Relaxed surfaces of ZnBe3Cd4S8 (P1)

Miller indices refer to the conventional cell with roughly a = 6.5 Å, b = 7.7 Å, c = 6.3 Å, alpha = 90.0°, beta = 90.0°, gamma = 90.0°. A slab's termination, or an adsorbate's site, needn't be the most stable one. Unless it was free, the lattice is the bulk crystal's, which may come from another functional.

A (010) slab (6 Be, 8 Cd, 16 S and 2 Zn atoms), relaxed in r2SCAN+rVV10 with the first 15 atoms held:
32
Lattice="6.2527 0 0 -0.0025 6.5232 0 0 0 28.3384" pbc="T T F"
S 5.637 5.723 11.203
Be 6.237 3.713 11.326
Cd 3.113 5.887 11.361
S 2.116 3.558 11.519
S 5.238 2.864 12.983
Cd 0.028 0.587 13.198
Be 3.114 2.767 13.215
S 2.533 0.711 13.442
S 2.532 3.959 14.896
Cd 0.012 3.812 15.095
Be 3.136 6.018 15.092
S 5.228 6.099 15.232
S 2.32 0.306 16.855
Cd 3.119 2.705 17.04
Zn 0.017 0.452 17.085
S 2.632 3.895 7.176
S 5.214 6.218 7.344
Cd 0.267 4.182 7.74
Be 3.357 5.643 7.84
S 2.299 0.3 9.141
Zn 6.193 0.441 9.29
Cd 3.128 2.692 9.327
S 5.656 2.685 9.584
S 5.645 2.688 17.289
S 5.665 5.734 18.947
Be 6.19 3.697 19.082
Cd 3.14 5.876 19.097
S 2.116 3.555 19.234
Be 3.307 2.383 20.435
Cd 0.27 0.869 20.637
S 5.22 2.933 20.764
S 2.644 0.652 21.196

A (010) slab (6 Be, 8 Cd, 16 S and 2 Zn atoms), relaxed in r2SCAN+rVV10 with the first 14 atoms held:
32
Lattice="6.2527 0 0 -0.0025 6.5232 0 0 0 28.1626" pbc="T T F"
Cd 0.009 3.826 11.081
Be 3.133 6.032 11.079
S 5.225 6.112 11.219
S 2.317 0.319 12.841
Cd 3.116 2.718 13.026
Zn 0.015 0.466 13.071
S 5.644 2.691 13.267
S 5.637 5.723 14.896
Be 6.237 3.713 15.019
Cd 3.113 5.887 15.054
S 2.116 3.558 15.211
S 5.238 2.864 16.675
Cd 0.028 0.587 16.891
Be 3.114 2.767 16.907
S 5.716 5.775 7.003
S 2.07 3.505 7.476
Cd 3.363 5.586 7.686
Be 0.143 4.048 7.763
S 5.215 2.864 8.958
Cd 0.009 0.555 9.083
Be 3.039 2.774 9.175
S 2.516 0.703 9.432
S 2.527 3.966 10.891
S 2.537 0.703 17.152
S 2.54 3.952 18.575
Cd 0.017 3.804 18.833
Be 3.11 6.024 18.851
S 5.237 6.102 18.963
Zn 0.249 0.82 20.396
Cd 3.423 2.381 20.354
S 2.367 0.178 20.675
S 5.734 2.798 21.085

A (1-10) slab (9 Be, 12 Cd, 24 S and 3 Zn atoms), relaxed in r2SCAN+rVV10 with the first 20 atoms held:
48
Lattice="6.2527 0 0 -0.0004 10.0875 0 0 0 28.8363" pbc="T T F"
Be 3.108 0.402 11.456
S 5.233 0.517 11.68
Zn 0.009 4.818 12.173
S 2.311 5.088 12.21
S 5.222 6.799 12.699
Be 3.13 6.958 12.727
S 2.11 1.188 13.154
Be 6.231 1.235 13.397
S 5.638 3.233 13.747
Cd 3.11 3.399 13.923
S 2.524 7.433 14.721
Cd 0.019 7.7 14.784
S 5.631 0.031 15.012
Cd 3.107 9.893 15.035
Cd 0.003 4.17 16.024
S 2.524 4.227 16.265
Be 3.105 6.28 16.439
S 5.23 6.395 16.663
Zn 0.006 0.608 17.156
S 2.308 0.879 17.193
S 2.389 9.276 7.108
S 5.22 1.058 7.549
Zn 0.232 9.308 7.656
Be 3.338 0.626 8.109
S 2.105 5.367 8.113
S 5.623 7.486 8.77
Cd 3.048 7.559 8.84
Be 0.312 5.673 8.87
Cd 6.235 1.808 9.701
S 2.528 1.554 9.769
Cd 3.087 4.07 9.988
S 5.631 4.256 10.006
Cd 0.026 8.397 11.09
S 2.543 8.427 11.256
S 5.245 2.616 17.738
Be 3.143 2.734 17.683
S 2.112 7.042 18.152
Be 6.216 7.048 18.457
S 5.643 9.085 18.712
Cd 3.117 9.258 18.901
Cd 3.436 5.523 19.623
S 2.491 3.204 19.688
Cd 6.208 3.611 19.926
S 5.737 6.052 20.211
Cd 0.199 0.259 20.739
Be 3.414 1.773 20.903
S 2.591 10.051 21.22
S 5.209 2.137 21.698

A (100) slab (6 Be, 8 Cd, 16 S and 2 Zn atoms), relaxed in r2SCAN+rVV10 with the first 16 atoms held:
32
Lattice="6.2527 0 0 -0.0029 7.706 0 0 0 25.6694" pbc="T T F"
S 5.635 6.544 10.678
Cd 3.107 6.785 10.706
Be 3.106 2.903 10.761
S 5.23 3.136 10.858
S 2.107 4.601 11.549
Be 6.229 4.794 11.703
Cd 0.003 1.025 11.809
S 2.524 1.224 11.956
S 5.628 4.92 13.713
Cd 3.105 4.763 13.877
Be 3.128 1.032 14.015
S 5.22 0.892 14.096
S 2.306 6.977 14.829
Zn 0.004 6.747 14.976
Cd 0.017 2.928 15.104
S 2.522 2.684 15.228
S 5.776 4.872 7.048
S 5.246 0.86 7.386
Cd 3.467 4.797 7.781
Be 3.4 0.929 8.035
S 2.291 6.947 8.289
Zn 6.169 6.708 8.362
Cd 6.206 2.874 8.484
S 2.51 2.653 8.731
S 5.631 6.542 17.238
Be 3.064 2.881 17.327
Cd 3.062 6.746 17.281
S 5.265 3.13 17.462
Be 0.23 4.75 17.73
Cd 0.311 1.064 17.985
S 2.15 4.581 18.145
S 2.673 1.2 18.499

A (110) slab (9 Be, 12 Cd, 24 S and 3 Zn atoms), relaxed in r2SCAN+rVV10 with the first 19 atoms held:
48
Lattice="6.2527 0 0 -0.0055 10.1051 0 0 0 28.6756" pbc="T T F"
S 5.22 8.846 11.537
S 2.11 4.149 12.171
Be 6.232 4.396 12.165
S 5.233 2.584 12.589
Be 3.109 2.344 12.666
S 2.309 8.081 13.143
Zn 0.007 8 13.403
S 5.631 5.79 13.618
Cd 3.108 5.775 13.845
Cd 0.006 1.586 14.678
S 2.527 1.833 14.662
Cd 3.108 9.492 15.092
S 5.636 9.291 15.226
Cd 0.02 5.166 15.967
S 2.525 5.06 16.219
Be 3.131 3.015 16.359
S 5.223 2.961 16.511
S 2.108 8.368 17.145
Be 6.229 8.616 17.139
S 2.084 9.989 7.204
S 5.192 8.379 7.565
Be 0.137 9.991 7.717
S 2.395 3.953 7.997
Be 3.256 8.649 8.119
S 5.596 1.567 8.597
Cd 3.031 1.649 8.742
Zn 0.368 3.589 8.777
Cd 6.233 7.459 9.647
S 2.517 7.687 9.777
Cd 3.105 5.186 10.047
S 5.645 5.047 10.23
Cd 0.019 0.938 11.001
S 2.533 0.865 11.205
Be 3.123 8.923 11.413
Be 3.115 6.582 17.608
S 5.25 6.785 17.614
S 2.303 2.2 18.117
Zn 6.241 2.178 18.452
S 5.652 10.024 18.602
Cd 3.125 10.004 18.819
S 2.497 6.084 19.618
Cd 3.457 3.774 19.655
Cd 6.19 5.717 19.809
S 5.736 3.31 20.369
Cd 0.225 8.939 20.714
Be 3.413 7.498 20.866
S 2.605 9.313 21.176
S 5.193 7.096 21.67

A (320) slab (18 Be, 24 Cd, 48 S and 6 Zn atoms), relaxed in r2SCAN+rVV10 with the first 32 atoms held:
96
Lattice="6.2527 0 0 -0.0139 26.5653 0 0 0 24.405" pbc="T T F"
S 5.625 17.022 11.012
S 2.303 19.362 10.974
Cd 3.102 16.965 11.233
Zn 0.001 19.234 11.215
S 2.099 25.607 11.176
Be 6.22 25.851 11.216
Be 3.131 3.857 11.293
Cd 0.02 6.043 11.31
Cd 3.107 10.456 11.261
Cd 0.001 12.694 11.267
S 2.521 12.94 11.297
Be 3.097 23.742 11.324
S 5.222 23.992 11.294
S 5.222 3.775 11.432
S 5.635 10.233 11.356
S 2.524 5.892 11.538
S 5.634 0.383 12.905
S 2.311 2.723 12.867
Cd 3.11 0.326 13.125
Zn 0.009 2.595 13.108
S 2.107 8.968 13.068
Be 6.229 9.212 13.108
Be 3.106 7.103 13.216
S 5.23 7.353 13.186
Be 3.125 13.783 13.185
Cd 0.014 15.969 13.203
S 5.63 20.16 13.248
Cd 3.102 20.383 13.154
Cd -0.005 22.62 13.159
S 2.516 22.866 13.189
S 5.217 13.701 13.324
S 2.519 15.818 13.43
S 5.694 23.618 7.068
S 2.355 26.131 7.076
S 5.18 4.055 7.426
S 2.064 5.72 7.38
S 5.195 10.392 7.438
S 5.691 16.786 7.417
S 2.586 19.738 7.472
S 2.596 12.704 7.703
Zn 0.296 25.576 7.734
Cd 3.365 23.994 7.774
Be 0.108 5.622 7.892
Cd 0.171 12.459 7.859
Cd 3.364 17.417 7.879
Cd 0.277 19.045 7.872
Be 3.241 4.222 8.002
Be 3.337 10.858 8.01
S 5.606 7.092 9.106
S 2.285 9.463 9.069
Zn 6.196 9.351 9.224
Be 6.22 15.936 9.248
Cd 3.093 0.497 9.293
Cd 6.201 2.755 9.31
Cd 3.062 7.049 9.268
S 2.121 15.708 9.266
Cd 0.002 22.706 9.337
S 5.641 0.274 9.426
Be 3.106 13.822 9.398
S 5.246 14.056 9.386
Be 3.114 20.477 9.356
S 2.495 2.979 9.461
S 5.229 20.414 9.51
S 2.517 22.528 9.654
S 5.644 10.324 14.821
S 2.3 12.653 14.768
Cd 3.111 10.261 15.025
S 2.115 18.908 14.964
S 5.609 3.547 15.125
Cd 3.061 3.723 15.102
S 2.511 6.229 15.082
Zn 6.236 12.562 15.093
Be 3.095 17.027 15.148
S 5.244 17.266 15.105
Be 6.225 19.147 15.075
Be 3.107 23.675 15.135
Cd 6.201 6.016 15.155
Cd 6.218 25.899 15.18
S 5.219 23.596 15.266
S 2.497 25.738 15.291
Be 0.104 2.18 16.443
Zn 0.219 22.12 16.447
Be 3.252 0.693 16.475
Cd 3.432 14.009 16.535
Cd 3.348 20.483 16.49
Be 3.388 7.408 16.568
Cd 0.231 15.694 16.631
Cd 0.214 8.885 16.716
S 2.338 22.697 16.803
S 2.072 2.272 16.895
S 5.725 20.064 16.885
S 5.195 0.659 17.032
S 2.585 16.262 17.014
S 2.598 9.143 17.216
S 5.72 13.403 17.177
S 5.183 6.879 17.28

A (1-20) slab (12 Be, 16 Cd, 32 S and 4 Zn atoms), relaxed in r2SCAN+rVV10 with the first 32 atoms held:
64
Lattice="6.2527 0 0 0.0021 15.1406 0 0 0 26.0475" pbc="T T F"
S 2.112 4.862 10.51
S 2.527 0.718 10.725
Be 6.234 4.827 10.755
Zn 0.011 8.613 10.779
Cd 0.022 0.949 10.873
S 2.314 8.856 10.902
Cd 0.008 12.348 10.881
S 2.529 12.323 11.128
S 5.64 6.598 11.743
Cd 3.11 2.937 11.831
S 5.633 3.159 11.884
S 5.225 10.31 11.927
Cd 3.112 6.696 11.964
Be 3.133 10.451 12.006
Be 3.11 14.204 11.968
S 5.235 14.239 12.217
S 2.112 14.387 13.83
S 2.526 10.244 14.045
Zn 0.009 2.997 14.099
Be 6.233 14.352 14.075
S 2.311 3.241 14.222
Cd 0.006 6.733 14.202
Cd 0.022 10.475 14.193
S 2.526 6.708 14.448
S 5.638 0.983 15.063
S 5.222 4.695 15.247
Cd 3.109 12.463 15.151
S 5.633 12.684 15.204
Cd 3.11 1.081 15.284
Be 3.13 4.836 15.326
Be 3.108 8.589 15.288
S 5.232 8.624 15.537
S 2.168 10.477 7.184
S 2.68 6.282 7.32
S 2.444 14.516 7.431
S 2.681 2.806 7.726
Cd 0.363 6.595 7.902
Be 0.366 10.481 7.942
Zn 0.332 14.205 7.922
Cd 0.304 2.826 8.034
Cd 3.076 8.514 8.437
S 5.629 12.207 8.409
S 5.256 0.784 8.536
S 5.63 8.792 8.521
Be 3.104 0.945 8.627
Be 3.093 4.674 8.601
Cd 3.055 12.364 8.573
S 5.257 4.763 8.884
S 2.122 8.737 17.158
S 2.495 4.601 17.354
Be 6.19 8.729 17.478
Zn 6.169 12.526 17.504
Cd 6.175 1.074 17.607
Cd 6.202 4.909 17.62
S 2.288 12.821 17.558
S 2.511 1.119 17.759
Cd 3.462 6.817 18.042
Be 3.468 2.928 18.09
Cd 3.417 10.66 18.087
Be 3.412 14.432 18.119
S 5.781 10.492 18.516
S 5.765 7.115 18.727
S 5.252 14.208 18.761
S 5.246 3 18.905

A (120) slab (12 Be, 16 Cd, 32 S and 4 Zn atoms), relaxed in r2SCAN+rVV10 with the first 32 atoms held:
64
Lattice="6.2527 0 0 -0.008 15.164 0 0 0 25.8965" pbc="T T F"
S 2.311 5.522 10.505
S 2.524 9.664 10.675
Be 6.234 1.72 10.79
Zn 0.009 5.532 10.778
Cd 0.003 9.437 10.771
Cd 0.017 13.241 10.814
S 2.113 1.489 10.877
S 2.522 13.223 11.087
S 5.634 3.514 11.706
S 5.235 0.148 11.786
Cd 3.11 3.575 11.925
Cd 3.11 7.495 11.884
Be 3.128 11.338 11.89
Be 3.103 15.11 11.936
S 5.638 7.349 12.077
S 5.22 11.336 12.052
S 2.309 11.141 13.82
S 2.53 0.118 13.99
Cd 0.023 3.695 14.129
Be 6.232 7.338 14.105
Zn 0.007 11.15 14.093
Cd 0.001 15.055 14.086
S 2.11 7.107 14.192
S 2.527 3.677 14.402
S 5.631 9.132 15.021
S 5.233 5.766 15.1
Be 3.133 1.792 15.205
Cd 3.108 9.193 15.24
Cd 3.108 13.113 15.199
Be 3.109 5.564 15.251
S 5.225 1.79 15.367
S 5.636 12.967 15.392
S 2.452 15.085 7.064
S 2.661 4.089 7.297
S 2.128 11.012 7.523
S 2.666 7.604 7.672
Cd 0.356 3.798 7.922
Cd 0.283 7.665 7.877
Zn 0.419 15.018 7.87
Be 0.227 11.254 8.003
S 5.614 13.063 8.342
S 5.237 9.7 8.431
Cd 3.083 1.897 8.487
Be 3.11 5.728 8.527
Cd 3.041 13.12 8.523
Be 3.04 9.465 8.584
S 5.248 5.714 8.685
S 5.628 1.67 8.757
S 2.299 1.607 17.137
S 2.506 5.78 17.289
Zn 6.209 1.58 17.504
Cd 6.192 5.522 17.503
S 2.109 12.692 17.537
Be 6.154 12.975 17.477
Cd 6.163 9.275 17.55
S 2.493 9.257 17.715
Cd 3.49 3.598 18.049
Be 3.462 7.458 18.049
Be 3.337 11.12 17.999
Cd 3.42 14.751 18.075
S 5.234 11.392 18.468
S 5.782 14.732 18.54
S 5.774 3.414 18.822
S 5.233 7.38 18.878
